Relaxed structures: AlAs/In0.3125Al0.6875As on In0.125Ga0.875As(001)

Each layer is strained to the substrate's lattice, and an alloy is one quasirandom cell.

Bulk In0.3125Al0.6875As, strained in its (001) plane (11 Al, 16 As and 5 In atoms), relaxed in r2SCAN+rVV10:
32
Lattice="8.0681 0 0 0 8.0681 0 0 0 11.7625" pbc="T T T"
In 0.01 4.069 0.739
Al 4.027 4.068 0.734
In 0.013 8.031 0.735
In 4.024 8.036 0.73
As 5.953 4.146 2.223
As 2.116 4.035 2.297
As 6.053 7.963 2.317
As 2.019 0.003 2.39
Al 2.032 6.034 3.749
Al 6.038 6.031 3.75
Al 2.031 2.037 3.755
In 6.038 2.042 3.753
As 4.047 6.049 5.171
As 8.057 6.036 5.151
As 0.096 2.026 5.261
As 3.937 2.019 5.281
Al 4.038 4.064 6.616
Al 8.063 4.062 6.616
Al 4.037 8.037 6.616
Al 8.063 8.035 6.616
As 6.048 4.033 8.041
As 2.018 4.144 7.974
As 2.027 7.96 7.994
As 6.037 0 8.06
In 2.039 2.03 9.48
Al 6.029 2.03 9.485
Al 2.035 6.038 9.482
Al 6.031 6.037 9.479
As 0.01 6.049 10.823
As 7.971 2.015 10.936
As 4.021 5.952 10.917
As 4.131 2.115 11.029

A superlattice of the two layers (39 Al, 48 As and 9 In atoms), relaxed in r2SCAN:
96
Lattice="8.0681 0 0 0 8.0681 0 0 0 34.5267" pbc="T T T"
Al 0.023 4.049 0.725
Al 4.014 4.05 0.739
Al 0.022 8.051 0.685
Al 4.015 8.052 0.725
As 6.056 4.035 2.105
As 2.008 8.05 2.133
As 6.062 8.066 2.086
As 2.014 4.051 2.152
Al 2.014 2.013 3.518
Al 6.055 2.013 3.501
Al 6.055 6.054 3.506
Al 2.014 6.055 3.551
As 4.039 2.014 4.91
As 8.064 2.016 4.915
As 4.045 6.053 4.923
As 8.057 6.052 4.928
Al 4.038 0.002 6.319
Al 8.064 0.002 6.319
Al 4.038 4.031 6.319
Al 8.064 4.031 6.319
As 2.016 0 7.714
As 6.052 0.001 7.72
As 2.015 4.033 7.719
As 6.053 4.032 7.724
Al 2.012 2.013 9.118
Al 6.054 2.013 9.119
Al 2.012 6.054 9.119
Al 6.054 6.054 9.12
As 4.035 2.014 10.507
As 8.065 2.006 10.526
As 4.034 6.054 10.511
As 8.066 6.061 10.53
Al 4.037 0.003 11.912
Al 4.037 4.031 11.899
Al 8.063 4.031 11.911
Al 8.063 0.002 11.953
As 2.039 0.008 13.33
As 6.026 0.002 13.349
As 2.021 4.026 13.289
As 6.044 4.031 13.31
Al 2.038 2.036 14.723
Al 6.026 2.035 14.74
Al 2.037 6.033 14.69
Al 6.026 6.033 14.732
As 0.018 6.047 16.037
As 0.006 2.021 16.067
As 4.008 5.95 16.137
As 4.023 2.118 16.168
In 0.031 4.048 17.68
Al 4.005 4.049 17.679
In 0.035 8.054 17.668
In 4.002 8.055 17.67
As 5.954 4.128 19.135
As 6.054 7.979 19.225
As 2.017 0.005 19.345
As 2.115 4.031 19.255
Al 6.039 6.032 20.646
Al 2.03 2.036 20.703
In 6.038 2.042 20.682
Al 2.031 6.034 20.69
As 4.058 6.048 22.085
As 8.046 6.035 22.066
As 0.091 2.026 22.191
As 3.942 2.019 22.211
Al 4.042 4.067 23.532
Al 8.059 4.065 23.532
Al 4.042 8.034 23.531
Al 8.059 8.032 23.531
As 2.019 4.146 24.88
As 2.027 7.958 24.9
As 6.048 4.034 24.953
As 6.038 8.067 24.972
In 2.039 2.03 26.383
Al 6.031 2.03 26.388
Al 2.034 6.039 26.384
Al 6.033 6.038 26.381
As 0.01 6.049 27.72
As 7.97 2.014 27.838
As 4.023 5.953 27.809
As 4.135 2.115 27.928
In 0.007 4.071 29.396
Al 4.033 4.072 29.383
In 0.01 8.027 29.395
In 4.031 8.032 29.384
As 2.122 4.038 30.932
As 5.95 4.161 30.878
As 2.024 0.002 31.033
As 6.051 7.952 30.981
Al 2.038 2.042 32.381
In 6.035 2.048 32.387
Al 2.037 6.031 32.383
Al 6.035 6.028 32.427
As 0.013 6.027 33.794
As 4.023 6.045 33.834
As 0.103 2.038 33.869
As 3.933 2.023 33.909
